Relaxed structures from a DFT study of Zr(MeCp)2Me(OMe) adsorbed on bare Cu(111)

They can include metastable forms and reference structures, such as a clean host or a free molecule. Learned potentials proposed many of the starting structures, and made any amorphous part.

The free adsorbate (C14H20OZr), relaxed in rev-vdW-DF2:
36
C14H20OZr
Zr 0.23 -0.263 -0.121
C -1.196 -1.296 -1.931
C -1.813 -1.722 -0.722
C -3.176 -1.343 -0.237
C -0.893 -2.571 -0.063
C 0.266 -2.713 -0.88
C 0.072 -1.94 -2.043
H -1.65 -0.638 -2.671
H -3.204 -1.287 0.86
H -3.923 -2.087 -0.556
H -3.488 -0.367 -0.636
H -1.043 -3.026 0.914
H 1.145 -3.305 -0.639
H 0.769 -1.835 -2.87
C 0.551 2.143 -0.882
C 1.532 1.944 0.125
C 1.607 2.639 1.45
C 2.449 0.977 -0.37
C 2.041 0.589 -1.671
C 0.857 1.307 -1.987
H -0.306 2.81 -0.805
H 2.427 3.374 1.459
H 1.795 1.931 2.272
H 0.676 3.176 1.673
H 3.32 0.604 0.162
H 2.548 -0.129 -2.31
H 0.294 1.241 -2.915
C 1.623 -1.224 1.431
H 1.997 -0.456 2.13
H 1.049 -1.959 2.018
H 2.499 -1.744 1.011
C -1.834 1.464 1.778
O -1.059 0.503 1.13
H -1.576 1.504 2.851
H -2.91 1.227 1.695
H -1.673 2.472 1.35

The free adsorbate (C14H20OZr), relaxed in vdW-DF2:
36
C14H20OZr
Zr 0.22 -0.257 -0.101
C -1.252 -1.332 -1.945
C -1.846 -1.792 -0.732
C -3.222 -1.446 -0.221
C -0.904 -2.644 -0.102
C 0.249 -2.755 -0.941
C 0.028 -1.957 -2.087
H -1.722 -0.677 -2.665
H -3.239 -1.404 0.87
H -3.952 -2.196 -0.539
H -3.556 -0.478 -0.601
H -1.037 -3.128 0.854
H 1.129 -3.341 -0.73
H 0.704 -1.833 -2.918
C 0.622 2.207 -0.878
C 1.607 1.985 0.126
C 1.714 2.692 1.455
C 2.508 1.003 -0.381
C 2.084 0.623 -1.683
C 0.908 1.367 -1.992
H -0.211 2.89 -0.799
H 2.423 3.524 1.396
H 2.065 2.019 2.241
H 0.752 3.102 1.767
H 3.37 0.616 0.141
H 2.574 -0.09 -2.327
H 0.347 1.32 -2.912
C 1.582 -1.228 1.516
H 1.954 -0.461 2.204
H 0.993 -1.943 2.098
H 2.449 -1.761 1.111
C -1.898 1.514 1.778
O -1.106 0.531 1.133
H -1.67 1.531 2.849
H -2.963 1.288 1.653
H -1.704 2.511 1.364
